Relaxed crystal structures

BeP2N4 (I-42d), relaxed in r2SCAN:
{"group": "I-42d", "cell": {"a": 6.146, "c": 6.312}, "sites": [["Be", "4b", 0, 0, 0.5], ["P", "8d", 0.116, 0.25, 0.125], ["N", "16e", 0.2737, 0.4621, 0.1607]]}

GeSi2N4 (P21/m), relaxed in r2SCAN:
{"group": "P2_1/m", "cell": {"a": 7.765, "b": 2.961, "c": 7.729, "beta": 119.69}, "sites": [["Ge", "2e", 0.1734, 0.25, 0.769], ["Si", "2e", 0.2371, 0.25, 0.4068], ["Si", "2e", 0.5925, 0.25, 0.8198], ["N", "2e", 0.3378, 0.25, 0.0425], ["N", "2e", 0.9825, 0.25, 0.3038], ["N", "2e", 0.6984, 0.25, 0.6676], ["N", "2e", 0.3389, 0.25, 0.6625]]}

GeSi2N4 (Fd-3m), relaxed in r2SCAN:
{"group": "Fd-3m", "origin": 2, "cell": {"a": 7.891}, "sites": [["Ge", "8a", 0.125, 0.125, 0.125], ["Si", "16d", 0.5, 0.5, 0.5], ["N", "32e", 0.2616, 0.2616, 0.2616]]}

GeSi2N4 (Fd-3m), relaxed in PBEsol:
{"group": "Fd-3m", "origin": 2, "cell": {"a": 7.895}, "sites": [["Ge", "8a", 0.125, 0.125, 0.125], ["Si", "16d", 0.5, 0.5, 0.5], ["N", "32e", 0.2615, 0.2615, 0.2615]]}

BeP2N4 (P21/m), relaxed in r2SCAN:
{"group": "P2_1/m", "cell": {"a": 7.447, "b": 2.774, "c": 7.338, "beta": 119.96}, "sites": [["Be", "2e", 0.1605, 0.25, 0.7693], ["P", "2e", 0.2127, 0.25, 0.4007], ["P", "2e", 0.5771, 0.25, 0.812], ["N", "2e", 0.3477, 0.25, 0.0506], ["N", "2e", 0.9751, 0.25, 0.2858], ["N", "2e", 0.6936, 0.25, 0.665], ["N", "2e", 0.3291, 0.25, 0.6561]]}

ZnP2N4 (I-4), relaxed in r2SCAN:
{"group": "I-4", "cell": {"a": 4.462, "c": 7.38}, "sites": [["Zn", "2b", 0, 0, 0.5], ["P", "2a", 0, 0, 0], ["P", "2c", 0, 0.5, 0.25], ["N", "8g", 0.1693, 0.2529, 0.124]]}

MgP2N4 (I-42d), relaxed in r2SCAN:
{"group": "I-42d", "cell": {"a": 6.708, "c": 5.952}, "sites": [["Mg", "4b", 0, 0, 0.5], ["P", "8d", 0.0888, 0.25, 0.125], ["N", "16e", 0.2334, 0.4465, 0.1451]]}

ZnP2N4 (I-42d), relaxed in r2SCAN:
{"group": "I-42d", "cell": {"a": 6.432, "c": 6.55}, "sites": [["Zn", "4b", 0, 0, 0.5], ["P", "8d", 0.099, 0.25, 0.125], ["N", "16e", 0.2529, 0.4487, 0.1675]]}

Ge2SiN4 (P21/m), relaxed in r2SCAN:
{"group": "P2_1/m", "cell": {"a": 7.91, "b": 3.022, "c": 7.945, "beta": 120.35}, "sites": [["Si", "2e", 0.1748, 0.25, 0.7659], ["Ge", "2e", 0.2275, 0.25, 0.4051], ["Ge", "2e", 0.5951, 0.25, 0.8325], ["N", "2e", 0.323, 0.25, 0.0172], ["N", "2e", 0.9578, 0.25, 0.298], ["N", "2e", 0.6996, 0.25, 0.6711], ["N", "2e", 0.3282, 0.25, 0.6705]]}

GeSi2N4 (Cc), relaxed in r2SCAN:
{"group": "Cc", "cell": {"a": 7.933, "b": 13.663, "c": 5.724, "beta": 90.54}, "sites": [["Ge", "4a", 0.674, 0.245, 0.656], ["Ge", "4a", 0.8327, 0.9182, 0.4586], ["Si", "4a", 0.2996, 0.2129, 0.6636], ["Si", "4a", 0.5243, 0.0393, 0.6618], ["Si", "4a", 0.2129, 0.9604, 0.4471], ["Si", "4a", 0.9658, 0.1294, 0.4577], ["N", "4a", 0.6246, 0.9794, 0.4328], ["N", "4a", 0.2175, 0.8337, 0.4223], ["N", "4a", 0.6514, 0.6955, 0.4445], ["N", "4a", 0.3173, -0.0003, 0.6969], ["N", "4a", 0.8462, 0.1568, 0.6945], ["N", "4a", 0.3503, 0.3359, 0.711], ["N", "4a", 0.4942, 0.1625, 0.6043], ["N", "4a", 0.0092, 0.0057, 0.4535]]}
